Relaxed structures from a DFT study of these cases:
- tetrakis(dimethylamido)hafnium adsorbed on a full inhibitor layer of butanethiol (bound by BuSH + OH* → C4H9S* + H2O; 5.2 per nm²) on amorphous InGaZnO4 with 6.9 OH per nm²
- the reaction [C4H9S]* + Hf(NMe2)4 → NMe2* + [C4H9S]Hf(NMe2)3 (Hf(NMe2)4 = tetrakis(dimethylamido)hafnium) at a full inhibitor layer of butanethiol (bound by BuSH + OH* → C4H9S* + H2O; 5.2 per nm²) on amorphous InGaZnO4 with 6.9 OH per nm²
- the reaction O-H* + Hf(NMe2)4 → O-Hf(NMe2)3* + HNMe2 (Hf(NMe2)4 = tetrakis(dimethylamido)hafnium) at a full inhibitor layer of butanethiol (bound by BuSH + OH* → C4H9S* + H2O; 5.2 per nm²) on amorphous InGaZnO4 with 6.9 OH per nm²
- tetrakis(dimethylamido)hafnium adsorbed on a full inhibitor layer of butanethiol (bound by BuSH + OH* → C4H9S* + H2O; 5.2 per nm²), less one molecule per cell, on amorphous InGaZnO4 with 6.9 OH per nm²
- the reaction O-H* + Hf(NMe2)4 → O-Hf(NMe2)3* + HNMe2 (Hf(NMe2)4 = tetrakis(dimethylamido)hafnium) at a full inhibitor layer of butanethiol (bound by BuSH + OH* → C4H9S* + H2O; 5.2 per nm²), less one molecule per cell, on amorphous InGaZnO4 with 6.9 OH per nm²
- the reaction [C4H9S]* + Hf(NMe2)4 → NMe2* + [C4H9S]Hf(NMe2)3 (Hf(NMe2)4 = tetrakis(dimethylamido)hafnium) at a full inhibitor layer of butanethiol (bound by BuSH + OH* → C4H9S* + H2O; 5.2 per nm²), less one molecule per cell, on amorphous InGaZnO4 with 6.9 OH per nm²

They can include metastable forms and reference structures, such as a clean host or a free molecule. Learned potentials proposed many of the starting structures, and made any amorphous part.

A slab (C26Ga12H71HfIn12N3O50S5Zn12), relaxed in r2SCAN+rVV10 with the first 49 atoms held:
192
Lattice="10.829 0 0 0.3179 10.7511 0 0 0 35" pbc="T T F"
H 6.159 1.301 6.038
H 9.985 6.903 6
O 6.706 1.677 6.732
H 1.831 8.44 6.737
O 10.09 6.826 6.95
O 8.868 9.608 7.05
H 6.772 5.285 7.134
O 2.513 8.651 7.381
H 3.297 10.146 7.561
Zn 3.717 7.121 7.902
Zn 6.086 3.032 8.03
O 6.423 4.947 7.963
O 2.601 5.678 8.016
In 7.698 0.346 8.124
Zn 0.766 6.134 8.088
Ga 9.493 8.29 8.071
O 3.888 10.652 8.162
O 5.386 7.717 8.442
O 4.489 2.702 9.114
O 0.259 7.92 9.051
O 1.716 3.176 9.243
Zn 1.709 9.127 9.236
Ga 4.83 9.322 9.173
O 7.258 2.042 9.269
In 2.622 1.39 9.402
H 9.552 5.044 9.396
O 10.501 5.272 9.447
O 6.345 10.305 9.376
O 8.415 7.617 9.45
In 3.377 4.463 9.578
In 6.727 6.307 9.645
O 9.246 10.389 9.787
O 0.994 0.127 9.881
O 3.435 8.629 10.243
In 5.629 1.426 10.6
O 8.09 4.944 10.619
O 4.987 5.459 10.582
Ga 10.218 0.599 10.681
O 9.913 2.411 10.734
Zn 8.079 2.971 10.749
In 10.23 7.105 10.838
In 7.68 9.351 10.783
In 0.573 3.853 10.89
O 3.678 0.929 11.12
O 2.184 5.177 11.183
Zn 4.381 7.154 11.381
O 6.287 7.765 11.385
O 6.467 2.804 11.964
Zn 2.419 8.977 11.968
O 0.597 8.459 11.904
O 6.62 0.11 11.952
O 1.569 2.39 12.209
O 10.398 5.513 12.208
Zn 5.649 4.573 12.31
O 8.804 8.303 12.325
Ga 8.661 4.987 12.428
O 9.999 0.323 12.514
Ga 2.922 1.224 12.851
O 3.335 7.346 12.961
O 8.894 3.27 13.139
Ga 7.162 7.559 13.146
Ga 10.254 9.303 13.064
O 7.129 5.697 13.169
In 2.273 5.463 13.295
O 2.992 10.162 13.29
In 10.735 2.151 13.433
In 6.573 1.289 13.576
O 4.217 4.591 13.697
O 4.446 1.644 13.89
O 6.033 8.791 14.046
Zn 4.139 8.677 14.157
O 1.474 1.28 14.646
O 1.034 4.127 14.617
Ga 4.681 3.231 14.814
O 1.171 6.692 14.806
H 0.812 7.6 14.795
O 10.816 9.458 14.796
O 7.701 0.102 14.932
Ga 8.38 3.37 14.934
O 8.158 7.727 14.89
Zn 1.812 10.126 14.945
O 6.588 2.953 15.005
O 9.124 4.999 15.331
O 9.724 2.184 15.425
Ga 7.226 9.268 15.382
Zn 9.508 0.208 15.697
Ga 10.952 5.433 15.689
In 1.105 2.542 16.228
Ga 8.368 6.46 16.166
S 3.526 9.363 16.277
H 2.501 7.208 16.561
S 3.653 2.854 16.841
O 10.056 6.826 16.901
O 0.607 4.383 17.239
C 3.109 7.836 17.208
H 4.066 7.338 17.394
H 6.82 3.472 17.507
H 4.68 4.898 17.542
H 2.915 5.06 17.499
S 0.125 0.464 17.587
S 7.348 9.132 17.63
H 8.496 4.015 17.651
C 3.737 4.417 17.806
S 6.938 5.875 17.758
H 6.79 0.793 17.887
H 5.569 10.675 17.937
H 10.851 4.516 17.991
C 7.486 4.142 18.057
Zn 9.774 8.045 18.23
H 1.492 8.715 18.322
C 6.599 10.672 18.303
H 9.55 2.248 18.407
C 2.407 8.144 18.516
H 8.869 0.649 18.73
C 9.782 1.243 18.769
H 2.095 7.191 18.962
H 3.479 9.906 19.06
C 3.685 4.101 19.292
H 4.358 3.264 19.492
C 7.478 3.812 19.542
C 3.278 8.92 19.494
H 2.684 3.752 19.561
H 4.25 8.417 19.58
H 1.573 1.504 19.659
H 7.597 2.726 19.651
H 5.011 5.719 19.822
C 6.633 10.643 19.823
O 9.891 8.578 19.932
H 5.595 1.905 20.006
H 0.731 3.014 19.96
H 6.495 4.052 19.958
H 9.54 4.202 20.006
H 4.348 0.689 20.142
H 3.327 6.062 20.122
H 7.34 0.047 20.182
C 10.336 1.261 20.18
C 4.079 5.274 20.187
H 8.483 5.594 20.192
H 6.339 9.651 20.171
C 0.837 1.98 20.317
H 7.003 7.525 20.343
C 5.377 0.925 20.434
C 8.548 4.513 20.362
H 0.684 6.104 20.435
H 10.434 0.23 20.534
H 9.591 1.74 20.828
H 1.672 9.576 20.789
C 2.645 9.082 20.867
H 2.481 8.113 21.348
C 6.712 7.421 21.392
C 0.797 5.799 21.48
H 5.762 7.966 21.534
H 3.273 9.681 21.532
H 0.49 4.744 21.56
C 4.246 4.831 21.636
H 6.489 6.359 21.568
C 1.357 1.971 21.746
H 5.083 4.135 21.739
H 1.864 5.838 21.73
H 2.341 2.437 21.817
C 8.418 4.214 21.849
Hf 9.707 8.247 21.809
C 5.489 0.994 21.95
H 3.353 4.316 21.996
H 1.445 0.945 22.107
H 8.558 3.149 22.058
H 7.424 4.487 22.21
H 6.455 1.406 22.253
H 4.43 5.678 22.299
N 10.854 6.651 22.349
N 7.742 7.906 22.278
H 5.401 -0.001 22.396
H 4.711 1.627 22.381
H 0.682 2.504 22.422
H 9.144 4.782 22.429
H 8.242 0.105 22.69
N 10.287 9.738 23.102
H 9.627 1.078 23.219
C 9.106 0.118 23.361
C 10.985 6.254 23.735
C 7.32 7.824 23.662
H 1.274 8.903 23.742
H 6.415 8.427 23.841
H 10.667 5.212 23.902
H 1.18 10.661 23.923
H 7.085 6.79 23.964
C 0.602 9.727 23.988
H 1.2 6.329 24.078
H 8.1 8.201 24.33
H 8.717 0.112 24.393
H 10.38 6.893 24.385
H 0.301 9.617 25.043

A slab (C20Ga12H54In12O50S5Zn12), relaxed in r2SCAN+rVV10 with the first 49 atoms held:
165
Lattice="10.829 0 0 0.3179 10.7511 0 0 0 32.5" pbc="T T F"
H 6.159 1.301 6.038
H 9.985 6.903 6
O 6.706 1.677 6.732
H 1.831 8.44 6.737
O 10.09 6.826 6.95
O 8.868 9.608 7.05
H 6.772 5.285 7.134
O 2.513 8.651 7.381
H 3.297 10.146 7.561
Zn 3.717 7.121 7.902
Zn 6.086 3.032 8.03
O 6.423 4.947 7.963
O 2.601 5.678 8.016
In 7.698 0.346 8.124
Zn 0.766 6.134 8.088
Ga 9.493 8.29 8.071
O 3.888 10.652 8.162
O 5.386 7.717 8.442
O 4.489 2.702 9.114
O 0.259 7.92 9.051
O 1.716 3.176 9.243
Zn 1.709 9.127 9.236
Ga 4.83 9.322 9.173
O 7.258 2.042 9.269
In 2.622 1.39 9.402
H 9.552 5.044 9.396
O 10.501 5.272 9.447
O 6.345 10.305 9.376
O 8.415 7.617 9.45
In 3.377 4.463 9.578
In 6.727 6.307 9.645
O 9.246 10.389 9.787
O 0.994 0.127 9.881
O 3.435 8.629 10.243
In 5.629 1.426 10.6
O 8.09 4.944 10.619
O 4.987 5.459 10.582
Ga 10.218 0.599 10.681
O 9.913 2.411 10.734
Zn 8.079 2.971 10.749
In 10.23 7.105 10.838
In 7.68 9.351 10.783
In 0.573 3.853 10.89
O 3.678 0.929 11.12
O 2.184 5.177 11.183
Zn 4.381 7.154 11.381
O 6.287 7.765 11.385
O 6.467 2.804 11.964
Zn 2.419 8.977 11.968
O 0.605 8.495 11.758
O 6.612 0.118 11.96
O 10.373 5.437 12.199
Zn 5.665 4.577 12.324
O 8.804 8.28 12.321
O 1.547 2.38 12.389
O 10.01 0.298 12.521
Ga 8.646 4.92 12.568
Ga 2.962 1.227 12.771
O 3.338 7.435 12.952
Ga 10.281 9.276 12.985
O 7.084 5.749 13.149
In 2.378 5.501 13.217
Ga 7.132 7.615 13.159
O 8.769 3.125 13.34
O 2.752 10.291 13.343
In 10.655 2.156 13.547
In 6.592 1.374 13.568
O 4.178 4.556 13.647
O 4.396 1.622 13.873
O 5.927 8.782 14.04
Zn 4.032 8.769 14.233
H 0.964 7.355 14.512
O 11.082 8.854 14.559
O 1.266 6.422 14.705
Ga 4.549 3.203 14.842
O 0.673 3.767 14.769
O 8.989 5.175 14.934
O 7.58 0.175 14.955
O 6.421 3.057 14.96
O 8.129 7.941 14.974
Zn 1.614 10.197 15.016
Ga 8.183 3.514 15.157
O 0.167 0.966 15.254
Ga 7.001 9.387 15.441
Ga 10.825 5.347 15.582
Zn 9.091 0.742 16.128
Ga 8.278 6.466 16.076
Zn 10.088 8.543 16.132
S 3.332 9.485 16.297
O 9.154 2.622 16.378
In 0.627 2.595 16.631
S 3.423 2.863 16.749
O 10.004 6.759 16.695
H 2.305 7.32 16.655
H 4.245 5.107 17.074
H 6.463 0.957 17.203
O 0.56 4.659 17.264
C 2.879 7.998 17.284
O 9.612 9.964 17.264
S 6.819 5.709 17.515
H 3.839 7.53 17.525
S 6.523 9.318 17.62
C 3.606 4.456 17.668
H 2.613 4.896 17.724
H 8.767 9.725 17.692
H 10.818 5.042 17.937
C 5.995 0.366 17.994
H 4.922 0.572 17.966
H 1.204 8.898 18.318
C 2.131 8.361 18.556
S 0.506 1.436 18.769
H 8.393 7.038 18.799
H 5.198 3.818 18.963
C 4.195 4.252 19.049
C 7.784 6.164 19.031
H 1.829 7.416 19.028
H 9.344 2.782 19.087
H 3.202 10.146 19.082
H 8.456 5.334 19.265
H 7.656 0.465 19.365
C 6.587 0.711 19.352
H 6.522 1.801 19.477
H 4.329 5.254 19.477
C 2.96 9.18 19.537
H 3.226 2.405 19.58
C 10.285 2.667 19.634
H 10.796 3.634 19.64
H 3.917 8.669 19.704
H 6.06 7.136 19.853
C 3.345 3.413 19.988
H 2.332 3.83 20.031
C 6.853 6.46 20.192
H 6.167 9.701 20.344
C 5.88 0.031 20.519
H 4.836 0.365 20.545
H 6.366 5.537 20.524
H 1.304 9.935 20.699
C 2.246 9.406 20.86
H 8.024 8.05 21.032
H 9.556 1.254 21.085
C 10.03 2.242 21.07
H 8.167 3.286 21.339
H 4.948 2.928 21.363
C 3.937 3.344 21.389
C 7.59 7.101 21.363
H 2.027 8.456 21.357
H 2.852 10.008 21.541
H 0.16 2.133 21.588
H 9.587 4.252 21.687
H 8.429 6.464 21.664
C 9.157 3.251 21.81
H 4.002 4.337 21.841
C 6.553 0.311 21.854
H 7.888 10.659 21.87
H 6.624 1.385 22.042
H 3.335 2.715 22.048
H 5.818 7.961 22.265
C 6.668 7.336 22.552
H 6.324 10.614 22.685
H 6.27 6.39 22.929
C 9.023 2.935 23.293
H 8.597 1.942 23.446
H 7.187 7.833 23.373
H 10 2.955 23.78
H 8.379 3.656 23.801

A slab (C28Ga12H78HfIn12N4O50S5Zn12), relaxed in r2SCAN+rVV10 with the first 49 atoms held:
202
Lattice="10.829 0 0 0.3179 10.7511 0 0 0 35" pbc="T T F"
H 6.159 1.301 6.038
H 9.985 6.903 6
O 6.706 1.677 6.732
H 1.831 8.44 6.737
O 10.09 6.826 6.95
O 8.868 9.608 7.05
H 6.772 5.285 7.134
O 2.513 8.651 7.381
H 3.297 10.146 7.561
Zn 3.717 7.121 7.902
Zn 6.086 3.032 8.03
O 6.423 4.947 7.963
O 2.601 5.678 8.016
In 7.698 0.346 8.124
Zn 0.766 6.134 8.088
Ga 9.493 8.29 8.071
O 3.888 10.652 8.162
O 5.386 7.717 8.442
O 4.489 2.702 9.114
O 0.259 7.92 9.051
O 1.716 3.176 9.243
Zn 1.709 9.127 9.236
Ga 4.83 9.322 9.173
O 7.258 2.042 9.269
In 2.622 1.39 9.402
H 9.552 5.044 9.396
O 10.501 5.272 9.447
O 6.345 10.305 9.376
O 8.415 7.617 9.45
In 3.377 4.463 9.578
In 6.727 6.307 9.645
O 9.246 10.389 9.787
O 0.994 0.127 9.881
O 3.435 8.629 10.243
In 5.629 1.426 10.6
O 8.09 4.944 10.619
O 4.987 5.459 10.582
Ga 10.218 0.599 10.681
O 9.913 2.411 10.734
Zn 8.079 2.971 10.749
In 10.23 7.105 10.838
In 7.68 9.351 10.783
In 0.573 3.853 10.89
O 3.678 0.929 11.12
O 2.184 5.177 11.183
Zn 4.381 7.154 11.381
O 6.287 7.765 11.385
O 6.467 2.804 11.964
Zn 2.419 8.977 11.968
O 0.599 8.5 11.769
O 6.609 0.117 11.957
O 10.37 5.441 12.198
Zn 5.658 4.58 12.32
O 8.8 8.284 12.332
O 1.56 2.376 12.383
O 10.011 0.31 12.524
Ga 8.643 4.922 12.551
Ga 2.97 1.223 12.773
O 3.342 7.431 12.957
Ga 10.273 9.288 12.991
In 2.358 5.487 13.228
O 7.087 5.746 13.151
Ga 7.138 7.61 13.158
O 8.778 3.14 13.335
O 2.775 10.281 13.346
In 10.672 2.173 13.546
In 6.62 1.376 13.559
O 4.174 4.548 13.648
O 4.412 1.603 13.877
O 5.961 8.788 14.048
Zn 4.064 8.792 14.205
H 0.935 7.387 14.499
O 11.061 8.88 14.575
O 0.71 3.815 14.732
O 1.233 6.452 14.682
Ga 4.552 3.19 14.83
O 7.644 0.154 14.901
O 6.429 3.043 14.975
O 8.979 5.185 14.976
O 8.151 7.932 15.013
Zn 1.643 10.164 15.021
O 0.25 0.975 15.235
Ga 8.193 3.515 15.152
Ga 7.047 9.385 15.442
Ga 10.818 5.368 15.582
Zn 9.153 0.735 16.035
Ga 8.291 6.47 16.137
Zn 10.101 8.56 16.175
O 9.214 2.609 16.315
S 3.351 9.411 16.308
H 2.559 7.139 16.357
H 5.629 0.866 16.59
In 0.684 2.617 16.606
O 10.018 6.782 16.732
S 3.438 2.912 16.759
H 4.324 5.139 16.911
C 3.022 7.782 17.102
O 0.56 4.664 17.239
H 4.021 7.398 17.331
O 9.744 10.046 17.289
H 2.616 5.068 17.388
C 3.586 4.595 17.5
C 5.666 0.517 17.621
S 6.848 5.733 17.6
S 6.578 9.518 17.618
H 8.897 9.885 17.747
H 4.635 0.474 17.977
H 10.856 5.01 17.961
H 7.548 1.41 18.205
H 6.179 2.49 18.169
H 1.273 8.446 18.186
H 2.302 0.614 18.416
C 2.176 7.846 18.361
C 6.484 1.478 18.46
N 0.612 1.839 18.523
H 1.817 6.827 18.558
H 8.352 7.198 18.833
H 9.64 2.847 18.893
H 1.132 10.504 18.858
C 1.362 0.704 18.969
H 4.996 4.095 19.037
C 4.009 4.562 18.953
C 7.685 6.383 19.122
H 9.575 1.112 19.244
C 10.226 2.006 19.275
H 4.148 5.609 19.253
H 3.273 9.372 19.428
H 8.3 5.58 19.536
H 2.918 2.839 19.642
H 5.913 7.478 19.571
C 2.916 8.35 19.592
H 3.811 7.736 19.731
H 2.046 4.337 19.826
C 3.043 3.892 19.915
H 1.61 0.804 20.042
C 6.286 1.313 19.96
C 6.647 6.876 20.114
H 5.209 1.327 20.174
H 6.651 0.329 20.282
H 10.459 2.204 20.335
H 6.608 3.398 20.457
H 6.106 6.026 20.546
H 8.055 2.409 20.576
C 6.979 2.413 20.755
C 2.057 8.279 20.847
H 7.786 8.569 20.773
H 1.199 8.953 20.773
H 1.674 7.266 21.001
C 7.243 7.732 21.226
C 3.537 4.004 21.351
H 4.531 3.559 21.456
H 9.94 9.984 21.534
H 5.455 8.896 21.605
H 8.956 0.859 21.733
H 3.608 5.052 21.661
H 2.626 8.556 21.737
H 6.813 2.303 21.83
H 8.781 4.418 21.78
H 7.979 7.155 21.794
H 2.865 3.498 22.044
H 3.673 1.01 22.159
C 6.158 8.263 22.155
H 2.167 0.089 22.284
C 9.566 10.71 22.272
S 0.166 3.956 22.573
H 5.587 7.443 22.598
C 9.291 4.619 22.726
H 8.663 10.275 22.726
H 9.405 5.702 22.811
C 2.957 0.567 22.868
H 6.577 8.858 22.969
H 6.521 4.528 23.059
N 10.245 0.268 23.267
H 0.608 9.085 23.34
H 3.809 10.533 23.426
N 2.406 1.575 23.753
H 8.339 3.01 23.801
Hf 0.412 1.904 23.904
H 4.19 2.685 23.885
C 8.466 4.099 23.889
C 7.094 4.763 23.964
H 7.222 5.851 23.97
C 10.996 9.842 24.003
C 3.444 2.21 24.535
H 10.162 9.372 24.546
H 0.931 10.103 24.75
H 9.009 4.269 24.824
H 3.974 1.486 25.172
H 3.032 2.985 25.186
H 6.196 3.247 25.23
C 6.317 4.333 25.202
H 5.322 4.779 25.229
N 10.712 2.28 25.823
H 1.096 3.998 25.869
H 9.325 0.728 26.081
H 6.845 4.629 26.112
C 0.441 3.418 26.525
C 9.733 1.581 26.626
H 8.893 2.242 26.893
H 10.478 4.1 26.872
H 1.023 3.115 27.407
H 10.165 1.21 27.567

A slab (C18Ga12H51In12NO50S4Zn12), relaxed in r2SCAN+rVV10 with the first 49 atoms held:
160
Lattice="10.829 0 0 0.3179 10.7511 0 0 0 35" pbc="T T F"
H 6.159 1.301 6.038
H 9.985 6.903 6
O 6.706 1.677 6.732
H 1.831 8.44 6.737
O 10.09 6.826 6.95
O 8.868 9.608 7.05
H 6.772 5.285 7.134
O 2.513 8.651 7.381
H 3.297 10.146 7.561
Zn 3.717 7.121 7.902
Zn 6.086 3.032 8.03
O 6.423 4.947 7.963
O 2.601 5.678 8.016
In 7.698 0.346 8.124
Zn 0.766 6.134 8.088
Ga 9.493 8.29 8.071
O 3.888 10.652 8.162
O 5.386 7.717 8.442
O 4.489 2.702 9.114
O 0.259 7.92 9.051
O 1.716 3.176 9.243
Zn 1.709 9.127 9.236
Ga 4.83 9.322 9.173
O 7.258 2.042 9.269
In 2.622 1.39 9.402
H 9.552 5.044 9.396
O 10.501 5.272 9.447
O 6.345 10.305 9.376
O 8.415 7.617 9.45
In 3.377 4.463 9.578
In 6.727 6.307 9.645
O 9.246 10.389 9.787
O 0.994 0.127 9.881
O 3.435 8.629 10.243
In 5.629 1.426 10.6
O 8.09 4.944 10.619
O 4.987 5.459 10.582
Ga 10.218 0.599 10.681
O 9.913 2.411 10.734
Zn 8.079 2.971 10.749
In 10.23 7.105 10.838
In 7.68 9.351 10.783
In 0.573 3.853 10.89
O 3.678 0.929 11.12
O 2.184 5.177 11.183
Zn 4.381 7.154 11.381
O 6.287 7.765 11.385
O 6.467 2.804 11.964
Zn 2.419 8.977 11.968
O 0.602 8.493 11.774
O 6.62 0.124 11.957
O 10.368 5.436 12.198
Zn 5.658 4.577 12.325
O 8.804 8.283 12.325
O 1.556 2.384 12.392
O 10.016 0.307 12.525
Ga 8.642 4.917 12.556
Ga 2.968 1.229 12.771
O 3.345 7.436 12.957
Ga 10.274 9.285 12.992
O 7.085 5.743 13.149
In 2.371 5.497 13.222
Ga 7.14 7.609 13.158
O 2.761 10.29 13.341
O 8.774 3.133 13.35
In 6.624 1.38 13.561
In 10.668 2.166 13.555
O 4.172 4.543 13.654
O 4.411 1.601 13.872
O 5.955 8.804 14.022
Zn 4.063 8.809 14.196
H 0.935 7.381 14.492
O 11.065 8.879 14.577
O 1.232 6.445 14.674
Ga 4.549 3.18 14.836
O 0.688 3.798 14.757
O 7.641 0.165 14.921
O 6.425 3.047 14.971
O 8.98 5.188 14.976
O 8.131 7.929 14.982
Zn 1.636 10.18 15.02
Ga 8.187 3.522 15.166
O 0.226 0.977 15.26
Ga 7.034 9.393 15.423
Ga 10.818 5.37 15.583
Zn 9.138 0.746 16.085
Ga 8.29 6.488 16.121
Zn 10.13 8.578 16.192
S 3.357 9.429 16.294
O 9.181 2.622 16.359
H 2.502 7.177 16.379
In 0.65 2.627 16.629
O 10.019 6.794 16.718
S 3.434 2.892 16.765
H 6.403 1.013 17.026
H 4.423 5.067 16.979
C 3.045 7.797 17.088
O 0.579 4.686 17.248
H 4.047 7.382 17.233
O 9.71 10.036 17.316
H 2.687 5.093 17.356
C 3.622 4.566 17.519
S 6.86 5.739 17.598
S 6.573 9.402 17.601
H 4.841 0.585 17.726
H 8.857 9.819 17.741
C 5.919 0.453 17.829
H 10.881 5.059 17.961
H 2.197 0.518 18.319
H 1.384 8.449 18.305
C 2.319 7.885 18.417
N 0.558 1.797 18.513
H 2.02 6.863 18.686
H 8.487 7.037 18.856
C 1.341 0.693 18.974
H 9.646 2.877 18.965
C 3.958 4.497 18.996
H 1.079 10.506 19.029
H 4.86 3.89 19.136
C 7.807 6.224 19.114
C 6.402 0.94 19.184
H 6.319 2.034 19.194
H 7.47 0.716 19.297
H 4.225 5.515 19.308
H 3.449 9.497 19.288
C 10.287 2.099 19.387
H 8.407 5.364 19.422
H 2.478 3.014 19.497
C 3.164 8.472 19.538
H 9.646 1.218 19.573
H 4.102 7.907 19.594
H 1.976 4.652 19.807
H 6.173 7.408 19.805
C 2.835 3.974 19.879
H 1.737 0.878 19.993
C 6.855 6.656 20.213
H 4.577 0.678 20.28
H 5.939 10.02 20.292
C 5.625 0.363 20.36
H 10.647 2.44 20.376
H 6.241 5.806 20.529
C 2.461 8.433 20.887
H 1.522 8.991 20.859
H 8.171 8.108 21.091
H 2.229 7.404 21.176
C 3.271 3.837 21.331
H 4.097 3.126 21.421
C 7.581 7.244 21.418
C 6.204 0.793 21.7
H 3.615 4.795 21.734
H 3.082 8.868 21.673
H 7.227 0.425 21.815
H 6.239 1.882 21.782
H 8.294 6.515 21.816
H 2.457 3.481 21.963
H 5.895 8.404 22.129
H 5.615 0.413 22.537
C 6.606 7.666 22.509
H 6.03 6.811 22.871
H 7.122 8.109 23.362
